Relaxed structures from a DFT study of an As vacancy near the interface of Al2O3 on cation-terminated In0.5Ga0.5As(001)

They can include metastable forms and reference structures, such as a clean host or a free molecule. Learned potentials proposed many of the starting structures, and made any amorphous part.

A periodic cell (Al58As47Ga28H2In28O98, charge -4, net moment 1 μB), relaxed in r2SCAN:
261
Lattice="11.849 0 0 0 11.7451 0 0.4268 0.5867 31.418" pbc="T T T"
In 0.418 0.148 0.108
Ga 9.117 3.165 0.122
In 6.6 5.618 0.08
O 7.931 10.685 0.119
In 11.38 6.648 0.339
Ga 2.643 3.433 0.361
In 6.159 0.109 0.485
Ga 2.901 9.224 0.907
Ga 8.961 9.341 0.934
As 4.256 4.944 1.559
As 7.612 1.91 1.692
As 10.184 4.781 1.715
As 7.415 7.684 1.812
As 1.577 1.757 1.858
As 1.479 7.571 1.882
As 4.398 10.72 2.035
As 10.502 10.879 1.955
In 5.832 3.426 3.067
In 11.803 3.291 3.234
Ga 8.777 6.251 3.247
Ga 8.951 0.458 3.329
Ga 2.989 6.152 3.277
Ga 2.943 0.451 3.411
In 11.886 9.221 3.394
In 5.991 9.152 3.464
As 4.393 1.905 4.701
As 1.603 4.717 4.721
As 7.458 4.784 4.665
As 10.232 7.688 4.725
As 10.182 1.957 4.841
As 4.276 7.681 4.772
As 7.546 10.767 4.847
As 1.646 10.651 4.854
In 11.817 0.406 6.238
Ga 3.057 3.352 6.216
In 5.846 6.141 6.243
In 11.903 6.25 6.17
Ga 8.899 9.182 6.221
Ga 8.726 3.395 6.309
Ga 2.995 9.149 6.283
In 5.967 0.595 6.394
As 1.703 1.783 7.649
As 10.359 4.758 7.625
As 7.57 7.616 7.641
As 1.649 7.651 7.689
As 4.407 10.598 7.656
As 10.225 10.662 7.724
As 4.536 4.506 7.796
In 7.282 2.259 8.237
Ga 3.094 6.075 9.007
In 11.918 3.225 9.092
Ga 8.948 6.107 9.112
In 6.004 9.113 9.109
In 11.865 9.135 9.11
Ga 3.119 0.345 9.152
Ga 8.84 0.373 9.29
As 4.649 1.916 10.31
As 7.568 4.402 10.297
As 4.436 7.536 10.536
As 1.704 4.687 10.553
As 10.337 7.571 10.587
As 1.702 10.546 10.555
As 10.446 1.699 10.666
As 7.616 10.468 10.685
In 5.987 0.356 11.92
Ga 3.152 3.147 11.851
Ga 9.012 3.242 11.937
In 6.097 5.962 11.858
Ga 3.043 9.007 11.936
In 11.968 6.118 12.047
Ga 8.957 8.959 12.065
In 0.169 11.964 12.112
As 4.428 10.49 13.331
As 7.659 1.782 13.442
As 4.443 4.622 13.428
As 1.764 1.802 13.463
As 10.384 4.619 13.535
As 7.64 7.434 13.523
As 1.694 7.621 13.541
As 10.328 10.45 13.502
Ga 3.121 11.979 14.734
In 6.027 9.071 14.802
In 6.007 3.169 14.932
Ga 3.101 6.09 14.874
Ga 8.998 12.018 14.852
In 11.981 3.173 15.032
Ga 9.034 6.013 15.041
In 11.833 8.969 15.041
As 1.632 10.683 16.209
As 4.54 1.462 16.317
As 7.482 10.706 16.27
As 1.811 4.677 16.446
As 4.522 7.55 16.355
As 10.393 1.568 16.472
As 7.655 4.5 16.526
As 10.396 7.409 16.669
Ga 2.921 9.033 17.393
Ga 8.787 9.09 17.483
Ga 3.105 2.896 17.596
In 6.439 6.43 17.758
In 0.443 0.483 17.994
Ga 8.91 2.817 17.972
In 6.122 0.385 18.223
In 0.505 6.155 18.223
O 1.566 7.965 18.165
O 7.416 8.136 18.396
O 1.663 2.111 18.584
O 7.897 1.48 18.917
O 4.361 3.322 18.944
H 9.681 3.68 19.014
O 2.84 9.999 19.096
O 8.783 10.148 19.127
O 3.423 6.021 19.518
O 4.372 0.683 19.606
Al 1.388 8.954 19.587
Al 7.252 9.283 19.743
O 5.747 10.206 19.691
O 0.779 4.631 19.752
Al 4.628 4.832 19.772
O 6.117 5.824 19.786
O 11.543 9.335 19.845
O 11.702 11.76 19.952
Al 1.203 2.961 20.052
Al 10.235 10.638 20.115
Al 4.077 10.769 20.132
O 11.847 6.977 20.5
Al 4.418 2.238 20.552
Al 8.065 1.47 20.723
O 11.522 2.502 20.811
O 6.325 2.201 20.886
Al 3.155 6.816 20.996
O 2.313 8.318 20.964
O 9.628 0.494 21.112
O 2.644 2.933 21.089
Al 0.521 5.52 21.232
O 7.255 8.204 21.194
Al 6.25 6.711 21.345
Al 11.059 8.348 21.348
O 4.807 4.023 21.369
O 9.646 9.558 21.43
O 8.62 3.096 21.489
Al 11.479 0.84 21.616
O 3.243 10.619 21.809
Al 10.351 3.283 21.927
Al 6.756 3.686 21.892
O 7.396 11.916 21.897
O 2.184 5.661 21.993
O 4.608 6.94 21.989
O 4.357 1.21 22.166
O 11.021 4.907 22.22
O 6.983 5.436 22.344
O 1.301 0.918 22.381
Al 3.128 4.078 22.433
O 9.942 7.394 22.476
Al 8.541 8.555 22.495
O 0.385 9.056 22.54
Al 2.202 9.254 22.477
Al 6.04 1.086 22.582
Al 9.032 11.478 22.788
Al 2.93 12.117 22.808
O 10.914 11.441 23.031
O 11.066 2.316 23.238
O 6.574 2.691 23.34
Al 10.344 6.023 23.477
O 1.656 3.744 23.608
O 2.924 8.103 23.643
O 4.21 4.756 23.694
O 8.584 9.959 23.672
Al 1.094 2.053 23.788
Al 3.844 6.56 23.805
O 7.643 7.678 23.826
Al 11.85 10.227 23.836
O 8.885 1.162 23.921
Al 7.348 5.973 24.024
O 1.832 10.333 24.084
O 9.011 5.157 24.206
O 2.849 1.3 24.345
O 6.221 12.19 24.346
O 11.802 6.349 24.447
Al 7.379 1.763 24.579
Al 1.233 5.095 24.74
O 5.3 6.805 24.757
Al 10.364 1.658 24.881
Al 8.2 8.928 25.102
Al 2.438 8.979 25.11
O 12.141 1.412 25.217
O 6.854 4.79 25.231
O 11.053 9.545 25.245
Al 5.085 4.691 25.256
O 2.676 5.935 25.257
O 6.372 9.53 25.376
O 9.509 7.547 25.554
Al 8.596 4.127 25.687
Al 11.439 7.761 25.721
O 10.296 3.344 25.752
Al 6.099 11.216 25.831
Al 3.734 1.481 25.883
Al 5.417 8.153 25.923
O 7.879 2.51 26.036
O 4.675 3.044 25.953
O 1.278 8.307 26.216
O 3.754 8.763 26.233
O 9.784 12.214 26.231
O 1.077 4.292 26.313
O 4.594 11.799 26.499
O 8.609 9.689 26.692
Al 10.309 10.492 26.72
Al 0.777 1.034 26.843
O 4.579 5.37 26.926
Al 2.658 5.109 27.047
O 2.429 1.499 27.11
Al 11.452 3.66 27.096
O 11.18 6.575 27.077
Al 9.414 6.653 27.075
O 6.607 7.466 27.08
O 12.127 11.161 27.075
O 8.792 5.027 27.217
O 6.972 12.042 27.169
Al 8.503 1.234 27.333
Al 2.622 8.101 27.63
Al 4.913 3.658 27.74
O 11.572 2.053 27.84
O 1.932 6.453 27.996
Al 7.628 8.833 28.05
O 3.159 3.808 28.204
Al 5.658 6.331 28.168
O 10.827 9.455 28.231
O 4.946 2.071 28.442
O 6.349 4.589 28.441
O 4.185 7.56 28.416
O 6.031 9.712 28.413
Al 5.445 12.074 28.36
O 8.894 2.617 28.458
Al 12.124 6.208 28.505
O 8.882 7.477 28.466
Al 8.108 4.176 28.687
O 11.776 4.486 28.682
O 1.968 9.528 28.706
Al 12.215 10.424 28.654
Al 3.11 1.956 28.766
O 9.268 12.012 28.774
O 3.733 11.889 29.12
Al 10.558 1.43 29.215
Al 9.982 8.489 29.5
Al 5.2 8.567 29.46
O 8.416 9.513 29.519
O 6.22 7.136 29.739
O 11.436 7.212 29.71
O 11.748 11.784 29.725
Al 3.029 10.488 29.79
Al 8.107 11.18 29.805
O 6.545 12.03 29.823
O 1.73 2.13 29.882
Al 0.657 3.532 30.045
O 8.548 4.7 30.298
O 10.922 2.66 30.566
O 4.176 9.392 30.603
H 4.064 3.298 30.783
O 1.476 4.699 31.04
O 10.417 8.858 31.212
O 2.136 10.832 31.253

A periodic cell (Al58As47Ga28H2In28O98, charge -3), relaxed in r2SCAN:
261
Lattice="11.849 0 0 0 11.7451 0 0.4268 0.5867 31.418" pbc="T T T"
In 0.464 0.135 0.144
Ga 9.066 3.17 0.123
In 6.519 5.7 0.067
O 7.902 10.662 0.142
Ga 2.662 3.361 0.306
In 11.398 6.657 0.31
In 6.137 0.103 0.497
Ga 2.921 9.21 0.903
Ga 8.968 9.33 0.903
As 4.376 4.798 1.529
As 7.642 1.86 1.696
As 10.223 4.759 1.678
As 1.532 7.52 1.849
As 7.483 7.583 1.784
As 1.625 1.74 1.875
As 10.532 10.828 1.947
As 4.416 10.684 2.048
In 5.91 3.328 3.136
In 11.824 3.261 3.227
Ga 3.088 6.129 3.223
Ga 9.006 0.415 3.327
Ga 8.847 6.172 3.253
Ga 2.975 0.409 3.433
In 6.007 9.081 3.426
In 0.082 9.162 3.381
As 4.431 1.842 4.727
As 1.683 4.682 4.653
As 7.508 4.745 4.681
As 10.276 7.635 4.711
As 10.215 1.923 4.84
As 4.323 7.628 4.764
As 1.668 10.607 4.847
As 7.588 10.691 4.79
In 0.122 6.195 6.139
In 11.847 0.367 6.241
Ga 3.093 3.315 6.21
Ga 8.938 9.134 6.207
Ga 8.76 3.348 6.329
In 5.893 6.101 6.257
Ga 3.026 9.111 6.275
In 6.045 0.526 6.387
As 1.733 1.752 7.635
As 10.407 4.719 7.602
As 7.609 7.587 7.635
As 4.449 10.559 7.637
As 1.681 7.611 7.673
As 10.243 10.628 7.71
As 4.565 4.467 7.79
In 7.307 2.231 8.265
Ga 3.125 6.041 9.012
Ga 3.158 0.311 9.136
In 11.951 3.191 9.092
Ga 8.997 6.076 9.099
In 6.033 9.076 9.11
In 11.894 9.102 9.098
Ga 8.863 0.332 9.298
As 4.68 1.885 10.295
As 7.599 4.388 10.285
As 1.729 4.658 10.548
As 4.462 7.507 10.533
As 1.728 10.521 10.534
As 10.368 7.544 10.577
As 10.47 1.67 10.656
As 7.637 10.434 10.684
Ga 3.182 3.122 11.846
In 6.009 0.33 11.918
Ga 9.033 3.217 11.931
In 6.125 5.939 11.863
Ga 3.062 8.984 11.93
In 11.994 6.093 12.046
Ga 8.985 8.93 12.062
In 0.196 11.937 12.104
As 4.442 10.471 13.324
As 7.673 1.764 13.434
As 4.464 4.6 13.424
As 1.783 1.784 13.452
As 10.399 4.6 13.525
As 7.659 7.417 13.521
As 1.712 7.604 13.534
As 10.349 10.43 13.49
Ga 3.135 11.961 14.731
In 6.038 9.052 14.8
Ga 9.011 11.995 14.841
In 6.024 3.147 14.936
Ga 3.116 6.071 14.87
In 11.993 3.154 15.025
Ga 9.049 5.993 15.04
In 11.848 8.95 15.038
As 1.643 10.671 16.201
As 4.54 1.452 16.32
As 7.484 10.698 16.259
As 1.814 4.667 16.439
As 4.529 7.533 16.353
As 10.395 1.551 16.46
As 7.667 4.487 16.524
As 10.402 7.399 16.664
Ga 2.929 9.022 17.392
Ga 8.785 9.081 17.474
Ga 3.101 2.888 17.601
In 6.447 6.416 17.759
In 0.448 0.477 17.98
Ga 8.911 2.796 17.968
In 6.115 0.374 18.225
In 0.513 6.15 18.221
O 1.563 7.964 18.158
O 7.415 8.129 18.391
O 1.652 2.11 18.585
O 7.878 1.477 18.916
O 4.352 3.325 18.945
H 9.691 3.646 19.013
O 2.839 9.998 19.088
O 8.774 10.149 19.112
O 3.402 6.022 19.512
O 4.365 0.69 19.61
Al 1.379 8.959 19.576
O 0.755 4.63 19.75
Al 7.246 9.283 19.733
O 5.746 10.22 19.675
Al 4.612 4.837 19.771
O 6.102 5.827 19.786
O 11.536 9.342 19.835
O 11.688 11.766 19.936
Al 1.188 2.962 20.053
Al 10.221 10.64 20.102
Al 4.069 10.776 20.129
O 11.831 6.981 20.492
Al 4.407 2.245 20.557
Al 8.048 1.481 20.725
O 11.513 2.506 20.832
O 6.31 2.214 20.891
Al 3.134 6.82 20.988
O 2.298 8.325 20.957
O 9.613 0.5 21.103
O 2.63 2.938 21.088
Al 0.499 5.524 21.229
O 7.238 8.212 21.19
Al 6.233 6.719 21.343
Al 11.046 8.353 21.339
O 4.789 4.034 21.371
O 9.633 9.558 21.414
O 8.605 3.105 21.494
Al 11.471 0.832 21.593
O 3.225 10.634 21.802
Al 10.335 3.289 21.941
Al 6.742 3.701 21.894
O 7.384 11.939 21.913
O 2.163 5.668 21.989
O 4.588 6.946 21.982
O 4.341 1.223 22.177
O 10.998 4.918 22.22
O 1.279 0.933 22.387
Al 3.11 4.087 22.43
O 6.967 5.451 22.352
O 9.926 7.404 22.476
Al 8.528 8.567 22.488
O 0.371 9.065 22.533
Al 2.188 9.265 22.466
Al 6.024 1.105 22.595
Al 9.023 11.503 22.789
Al 2.91 12.129 22.814
O 10.905 11.457 23.014
O 11.041 2.362 23.279
O 6.562 2.712 23.347
Al 10.318 6.032 23.477
O 1.64 3.757 23.61
O 2.909 8.118 23.636
O 4.191 4.77 23.694
O 8.58 9.978 23.661
Al 1.058 2.073 23.789
Al 3.829 6.575 23.792
O 7.629 7.703 23.83
Al 11.837 10.243 23.82
O 8.882 1.171 23.941
Al 7.317 5.999 24.034
O 1.818 10.348 24.076
O 8.986 5.189 24.239
O 6.21 0.473 24.367
O 2.826 1.305 24.358
O 11.775 6.368 24.447
Al 7.375 1.786 24.581
Al 1.207 5.112 24.731
O 5.29 6.832 24.737
Al 10.336 1.705 24.916
Al 2.421 8.992 25.101
Al 8.191 8.96 25.093
O 12.117 1.455 25.238
O 6.822 4.817 25.248
O 2.648 5.956 25.246
O 11.041 9.578 25.239
Al 5.059 4.696 25.252
O 6.366 9.567 25.381
O 9.489 7.59 25.565
Al 8.557 4.165 25.728
Al 11.416 7.784 25.714
O 10.262 3.384 25.808
Al 3.717 1.493 25.888
Al 5.409 8.182 25.895
Al 6.104 11.251 25.857
O 7.861 2.538 26.035
O 4.644 3.064 25.966
O 1.258 8.332 26.216
O 3.741 8.773 26.225
O 9.765 0.523 26.283
O 1.054 4.316 26.316
O 4.595 11.83 26.528
O 8.598 9.732 26.683
Al 10.299 10.531 26.702
Al 0.765 1.064 26.849
O 4.539 5.398 26.909
Al 2.632 5.13 27.029
O 2.416 1.518 27.125
Al 11.443 3.683 27.117
O 11.151 6.588 27.069
Al 9.386 6.687 27.076
O 6.575 7.503 27.085
O 12.121 11.19 27.074
O 6.971 12.076 27.209
O 8.717 5.086 27.261
Al 8.473 1.322 27.387
Al 2.613 8.119 27.616
Al 4.867 3.693 27.746
O 11.558 2.074 27.873
O 1.921 6.477 27.986
Al 7.623 8.885 28.036
O 3.119 3.837 28.212
Al 5.601 6.375 28.15
O 10.822 9.48 28.211
O 4.167 7.587 28.43
O 6.03 9.747 28.414
Al 5.436 12.119 28.372
O 4.926 2.111 28.46
O 8.696 2.715 28.515
O 6.251 4.662 28.49
Al 12.113 6.232 28.481
O 8.861 7.514 28.472
Al 12.229 10.418 28.63
Al 7.992 4.274 28.744
O 11.764 4.515 28.7
O 1.977 9.542 28.702
Al 3.092 1.979 28.777
O 9.272 12.114 28.843
O 3.721 11.921 29.142
Al 10.656 1.377 29.276
Al 5.196 8.607 29.445
Al 9.98 8.522 29.479
O 8.429 9.57 29.498
O 6.206 7.17 29.747
O 11.431 7.232 29.691
O 11.796 11.756 29.748
Al 3.03 10.507 29.793
Al 8.102 11.227 29.817
O 6.527 12.052 29.845
O 1.704 2.142 29.899
Al 0.644 3.557 30.055
O 8.33 4.803 30.437
O 10.893 2.692 30.563
O 4.188 9.417 30.602
H 4.073 3.231 30.728
O 1.504 4.691 31.057
O 10.43 8.868 31.189
O 2.149 10.818 31.271

A periodic cell (Al58As47Ga28H2In28O98, charge -2, net moment 1 μB), relaxed in r2SCAN:
261
Lattice="11.849 0 0 0 11.7451 0 0.4268 0.5867 31.418" pbc="T T T"
Ga 9.086 3.165 0.104
In 6.534 5.73 0.084
O 7.972 10.682 0.135
In 0.561 0.131 0.165
Ga 2.733 3.361 0.266
In 11.444 6.673 0.293
In 6.206 0.12 0.493
Ga 2.997 9.209 0.918
Ga 9.019 9.338 0.888
As 4.42 4.784 1.543
As 10.285 4.754 1.64
As 7.695 1.868 1.711
As 1.598 7.509 1.838
As 7.532 7.625 1.815
As 1.842 1.707 1.883
As 10.61 10.81 1.928
As 4.505 10.69 2.049
In 0.135 3.267 3.084
In 5.905 3.284 3.157
Ga 3.158 6.146 3.227
Ga 8.917 6.168 3.212
Ga 9.1 0.406 3.294
In 0.169 9.157 3.367
Ga 3.194 0.431 3.538
In 6.097 9.178 3.497
As 1.744 4.67 4.633
As 7.563 4.726 4.612
As 10.408 1.925 4.685
As 10.346 7.609 4.671
As 4.38 7.675 4.763
As 1.774 10.595 4.824
As 7.687 10.82 4.887
As 4.727 1.752 4.953
Ga 8.738 3.109 6.095
Ga 3.12 3.207 6.113
In 11.93 6.09 6.134
Ga 9.016 9.13 6.124
In 11.929 0.35 6.155
In 6.021 6.166 6.153
Ga 3.134 9.179 6.324
In 7.063 1.079 6.881
As 10.244 4.597 7.531
As 4.627 10.769 7.493
As 1.721 1.771 7.628
As 4.407 4.691 7.617
As 1.688 7.589 7.611
As 7.613 7.663 7.609
As 10.383 10.531 7.617
In 5.969 2.984 8.895
Ga 3.1 0.202 9.013
In 11.849 3.16 9.039
Ga 8.954 6.103 9.003
In 5.918 9.116 9.029
Ga 8.727 11.861 8.953
Ga 3.018 6.108 9.08
In 11.92 9.021 9.087
As 10.212 1.622 10.437
As 7.562 4.562 10.403
As 1.619 4.644 10.522
As 10.31 7.527 10.545
As 4.397 7.554 10.532
As 1.662 10.527 10.513
As 4.371 1.701 10.555
As 7.573 10.41 10.607
Ga 8.956 3.166 11.908
Ga 2.984 9.011 11.936
In 6.024 0.254 11.979
Ga 2.986 3.179 11.959
In 6.019 6.044 11.951
In 11.915 6.095 12.046
Ga 8.925 8.942 12.023
In 11.855 11.962 11.958
As 4.371 10.468 13.343
As 1.594 1.756 13.432
As 4.381 4.615 13.446
As 7.609 1.772 13.451
As 10.319 4.58 13.496
As 7.609 7.471 13.543
As 1.644 7.606 13.525
As 10.283 10.435 13.459
Ga 3.031 11.977 14.708
In 5.969 9.072 14.841
Ga 8.966 11.993 14.843
Ga 3.036 6.087 14.896
In 5.943 3.152 14.955
Ga 8.985 5.992 15.029
In 11.786 8.963 15.024
In 11.901 3.169 15.052
As 1.584 10.668 16.195
As 4.463 1.442 16.304
As 7.438 10.712 16.268
As 4.479 7.526 16.364
As 10.338 1.543 16.47
As 7.61 4.488 16.516
As 1.744 4.672 16.453
As 10.356 7.396 16.647
Ga 2.89 9.03 17.387
Ga 8.747 9.081 17.471
Ga 3.06 2.895 17.608
In 6.408 6.418 17.77
In 0.412 0.479 17.985
Ga 8.854 2.788 17.972
In 6.072 0.369 18.233
O 1.527 7.973 18.15
In 0.472 6.166 18.258
O 7.376 8.134 18.384
O 1.617 2.109 18.584
O 7.833 1.466 18.914
O 4.329 3.32 18.935
H 9.633 3.651 19.004
O 2.818 10.004 19.077
O 8.753 10.144 19.102
O 3.384 6.016 19.504
O 4.345 0.69 19.599
Al 1.363 8.966 19.576
Al 7.226 9.281 19.739
O 5.728 10.226 19.667
O 0.731 4.621 19.753
Al 4.59 4.829 19.773
O 6.084 5.817 19.785
O 11.518 9.336 19.831
O 11.669 11.76 19.931
Al 1.165 2.954 20.063
Al 10.199 10.633 20.102
Al 4.048 10.775 20.129
O 11.807 6.965 20.471
Al 4.39 2.239 20.564
Al 8.023 1.472 20.729
O 11.489 2.498 20.835
O 6.29 2.211 20.892
O 2.283 8.316 20.946
Al 3.118 6.809 20.986
O 9.591 0.488 21.094
O 2.614 2.93 21.085
Al 0.478 5.515 21.235
O 7.218 8.205 21.189
Al 6.218 6.709 21.346
Al 11.029 8.343 21.333
O 4.768 4.026 21.369
O 9.612 9.54 21.399
O 8.589 3.094 21.495
Al 11.456 0.825 21.595
O 3.208 10.622 21.791
Al 6.73 3.693 21.901
O 7.366 11.933 21.918
Al 10.317 3.283 21.952
O 2.144 5.659 21.982
O 4.572 6.932 21.976
O 4.325 1.202 22.173
O 10.979 4.913 22.227
O 1.268 0.928 22.387
Al 3.095 4.081 22.431
O 6.952 5.444 22.357
O 9.92 7.396 22.472
Al 8.518 8.557 22.488
O 0.361 9.053 22.523
Al 2.179 9.251 22.461
Al 6.006 1.093 22.61
Al 9.01 11.5 22.792
Al 2.893 12.108 22.823
O 10.895 11.443 22.998
O 11.031 2.357 23.285
O 6.546 2.702 23.351
Al 10.304 6.031 23.489
O 1.633 3.751 23.609
O 2.906 8.109 23.63
O 4.185 4.758 23.695
O 8.582 9.971 23.656
Al 1.05 2.068 23.789
Al 3.83 6.566 23.8
O 7.635 7.697 23.833
Al 11.831 10.234 23.809
O 8.879 1.163 23.943
Al 7.29 5.999 24.047
O 1.817 10.34 24.062
O 8.972 5.185 24.249
O 6.207 0.466 24.376
O 2.823 1.288 24.363
O 11.774 6.365 24.444
Al 7.373 1.781 24.583
Al 1.205 5.11 24.73
O 5.308 6.832 24.718
Al 10.33 1.707 24.928
Al 2.425 8.985 25.096
Al 8.203 8.956 25.092
O 12.114 1.455 25.24
Al 5.056 4.656 25.249
O 2.648 5.956 25.239
O 11.047 9.576 25.235
O 6.814 4.801 25.254
O 6.381 9.562 25.383
O 9.499 7.585 25.563
Al 8.554 4.163 25.739
Al 11.422 7.78 25.713
O 10.266 3.385 25.827
Al 3.725 1.469 25.89
Al 5.424 8.175 25.885
Al 6.12 11.243 25.869
O 7.872 2.531 26.032
O 4.646 3.039 25.971
O 1.264 8.33 26.218
O 3.751 8.756 26.216
O 9.774 0.524 26.291
O 1.063 4.31 26.315
O 4.609 11.815 26.539
O 8.614 9.73 26.681
Al 10.312 10.532 26.701
Al 0.777 1.056 26.843
O 4.54 5.384 26.897
Al 2.641 5.118 27.024
O 2.428 1.497 27.131
Al 11.459 3.675 27.126
O 11.158 6.575 27.065
Al 9.392 6.681 27.074
O 6.584 7.496 27.083
O 12.137 11.183 27.069
O 6.991 12.07 27.219
O 8.706 5.09 27.27
Al 8.485 1.333 27.401
Al 2.633 8.109 27.612
Al 4.87 3.683 27.752
O 11.585 2.066 27.886
O 1.94 6.468 27.98
Al 7.641 8.887 28.034
Al 5.605 6.371 28.146
O 3.12 3.821 28.209
O 10.843 9.477 28.206
O 4.185 7.581 28.434
O 6.048 9.746 28.409
Al 5.46 12.11 28.382
O 4.94 2.102 28.467
O 8.633 2.723 28.531
O 6.236 4.668 28.505
Al 12.13 6.227 28.47
O 8.877 7.516 28.471
Al 0.413 10.401 28.619
O 11.791 4.51 28.709
O 2.006 9.529 28.706
Al 3.111 1.958 28.776
Al 7.974 4.29 28.758
O 9.319 12.131 28.852
O 3.743 11.909 29.153
Al 10.734 1.336 29.3
Al 5.223 8.603 29.441
Al 10.001 8.52 29.469
O 8.454 9.576 29.494
O 11.462 7.234 29.68
O 6.23 7.169 29.751
Al 3.059 10.488 29.802
Al 8.145 11.235 29.813
O 11.866 11.729 29.761
O 1.741 2.133 29.927
O 6.561 12.044 29.852
Al 0.675 3.552 30.061
O 8.331 4.825 30.455
O 10.927 2.679 30.565
O 4.23 9.409 30.61
H 4.156 3.306 30.661
O 1.542 4.663 31.084
O 10.46 8.859 31.179
O 2.206 10.796 31.297
